Relaxed point defects in PbPd3 (Pm-3m)

Each is one defect in a periodic cell, named by the atoms that it adds and removes. Nearby atoms may have rearranged, and its site needn't be the most stable one. Unless it was free, the lattice is the bulk crystal's, which may come from another functional.

One interstitial H atom (HPb2Pd6), relaxed in r2SCAN with the lattice free:
9
Lattice="-4.0959 -4.0959 0 0 4.0959 -4.0959 0 -4.0959 -4.0959" pbc="T T T"
Pd -2.076 -4.067 -6.128
H -2.076 -2.009 -6.128
Pd -0.017 -2.009 -6.128
Pd -2.076 -6.105 -4.091
Pb -0.028 -4.057 -4.08
Pd -2.076 -2.009 -4.07
Pb -0.028 0.039 -4.08
Pd -2.076 -4.046 -2.032
Pd -0.039 -2.009 -2.032
